Relaxed surfaces of AgCuIn2Te4 (I-4)

Miller indices refer to the conventional cell with roughly a = 6.5 Å, c = 12.7 Å. A slab's termination, or an adsorbate's site, needn't be the most stable one. Unless it was free, the lattice is the bulk crystal's, which may come from another functional.

A (110) slab (3 Ag, 3 Cu, 6 In and 12 Te atoms), relaxed in r2SCAN+rVV10 with the first 8 atoms held:
24
Lattice="7.7512 0 0 -2.6116 7.298 0 0 0 25.7342" pbc="T T F"
Te 2.514 6.451 11.663
Ag 0 0 11.812
In 2.57 3.649 11.812
Te -0.087 2.757 11.962
In 3.876 0 14.044
Cu -1.306 3.649 14.044
Te -1.342 6.221 14.017
Te 4.012 2.816 14.071
Te 2.315 6.514 7.123
Te -0.14 2.832 7.222
In 7.262 0.196 8.006
Ag 2.225 3.984 8.022
Cu 1.467 7.237 9.42
Te 3.888 2.546 9.593
In -1.3 3.719 9.6
Te -1.077 6.523 9.614
Te 0.096 2.856 16.069
In -0.013 0.063 16.266
Te 2.511 6.327 16.37
Ag 2.876 3.492 16.547
Cu 3.543 0.322 17.859
In 5.944 3.823 17.858
Te -1.263 6.495 18.561
Te 3.811 2.553 18.953

A (101) slab (3 Ag, 3 Cu, 6 In and 12 Te atoms), relaxed in r2SCAN+rVV10 with the first 12 atoms held:
24
Lattice="6.3117 0 0 -3.1559 7.0796 0 0 0 30.7884" pbc="T T F"
In 0 1.43 11.437
Te 1.492 6.399 12.289
Ag 3.156 4.266 12.85
Te 1.703 2.04 13.6
Cu 3.156 0.023 14.262
Te -1.492 5.103 14.89
In 0 2.859 15.675
Te 4.609 0.71 16.271
In 3.156 5.696 17.087
Te 1.492 3.585 17.938
Ag 3.156 1.453 18.5
Te -1.453 6.306 19.25
Te 1.241 4.734 7.579
Ag 3.155 6.355 8.293
Cu 2.759 3.398 9.03
Te 1.776 0.95 9.28
In 0.122 5.698 9.93
Te 4.663 3.594 10.644
Cu 0.102 4.383 19.971
Te 4.982 2.266 20.445
In 3.155 6.998 21.39
In 2.723 2.666 21.97
Te 1.309 5.026 22.14
Te 1.728 0.609 23.441

A (102) slab (5 Ag, 5 Cu, 10 In and 20 Te atoms), relaxed in r2SCAN+rVV10 with the first 8 atoms held:
40
Lattice="6.3117 0 0 0 17.8885 0 0 0 23.5986" pbc="T T F"
Te 1.453 4.526 11.672
Te 1.664 9.13 11.75
In 3.156 2.281 11.786
In 3.156 6.753 11.786
Cu 3.156 11.226 11.786
Te 1.703 13.348 11.794
Ag 3.156 15.698 11.786
Te 1.492 0.01 11.926
Te 1.561 8.946 6.914
Te 1.19 4.466 7.118
Te 1.503 17.766 7.105
Te 1.469 13.524 7.219
Ag 2.588 2.254 7.905
In 2.653 6.565 7.921
Cu 2.597 15.666 7.917
In 2.709 11.192 8.012
In 0.084 0.097 9.423
Cu 0.119 4.462 9.449
Ag 0.219 8.913 9.366
Te 4.586 15.777 9.447
Te 4.807 2.431 9.508
Te 4.891 6.624 9.551
In 6.246 13.567 9.591
Te 4.791 11.118 9.785
Te 4.591 11.155 13.923
Te 4.966 15.864 13.885
Te 4.892 2.264 14.017
In 6.292 13.334 14.037
Cu 0.069 0.141 14.085
Te 4.664 6.637 14.138
In 0.041 8.911 14.122
Ag 0.326 4.579 14.238
In 2.727 15.804 15.456
In 2.687 2.527 15.671
Cu 2.634 6.792 15.65
Ag 2.57 11.131 15.753
Te 1.358 0.146 16.331
Te 1.459 13.551 16.418
Te 1.396 8.824 16.493
Te 1.584 4.753 16.68

A (121) slab (4 Ag, 4 Cu, 8 In and 16 Te atoms), relaxed in r2SCAN+rVV10 with the first 12 atoms held:
32
Lattice="7.7512 0 0 -0.0418 11.8218 0 0 0 25.2069" pbc="T T F"
Te 6.309 1.603 10.779
Cu 3.876 0.842 11.119
Te 5.195 5.905 11.626
Ag 2.57 5.064 11.808
Te 3.869 10.293 12.115
In 1.264 9.285 12.497
Te 2.657 2.454 12.71
In 0 1.685 13.185
Te 1.128 6.667 13.534
Cu 6.445 5.906 13.874
Te 0.014 10.969 14.381
Ag 5.14 10.128 14.563
Te 5.051 4.677 7.343
Te 3.75 8.475 7.921
In 3.009 3.215 8.409
Te 3 0.509 8.654
Cu 1.723 7.662 9.008
Te 1.257 5.191 9.331
Ag 0.556 0.147 9.659
In 6.399 4.247 9.724
Te -0.004 9.236 9.97
In 5.026 8.405 10.341
Te 6.31 3.485 14.78
In 3.718 2.278 15.338
Te 5.346 7.562 15.442
In 2.731 6.744 15.893
Cu 1.796 10.497 16.086
Te 3.943 11.662 16.573
Ag 0.321 4 16.692
Te 2.904 4.244 17.221
In 7.158 6.547 17.475
Te 1.541 8.543 17.667

A (121) slab (4 Ag, 4 Cu, 8 In and 16 Te atoms), relaxed in r2SCAN+rVV10 with the first 12 atoms held:
32
Lattice="7.7512 0 0 -0.0418 11.8218 0 0 0 25.2069" pbc="T T F"
Te 6.309 1.603 10.779
Cu 3.876 0.842 11.119
Te 5.195 5.905 11.626
Ag 2.57 5.064 11.808
Te 3.869 10.293 12.115
In 1.264 9.285 12.497
Te 2.657 2.454 12.71
In 0 1.685 13.185
Te 1.128 6.667 13.534
Cu 6.445 5.906 13.874
Te 0.014 10.969 14.381
Ag 5.14 10.128 14.563
Te 5.044 4.744 7.344
Te 3.833 8.251 7.893
In 2.978 3.283 8.389
Te 3.007 0.597 8.657
Cu 1.738 7.666 9.001
Te 1.221 5.21 9.348
Ag 0.568 0.173 9.655
In 6.38 4.236 9.735
Te 0.025 9.26 9.954
In 5.055 8.411 10.347
Te 6.311 3.484 14.779
In 3.719 2.284 15.338
Te 5.34 7.56 15.437
In 2.73 6.74 15.897
Cu 1.801 10.496 16.085
Te 3.943 11.669 16.569
Ag 0.325 3.992 16.69
Te 2.906 4.241 17.227
In 7.151 6.535 17.466
Te 1.524 8.538 17.661
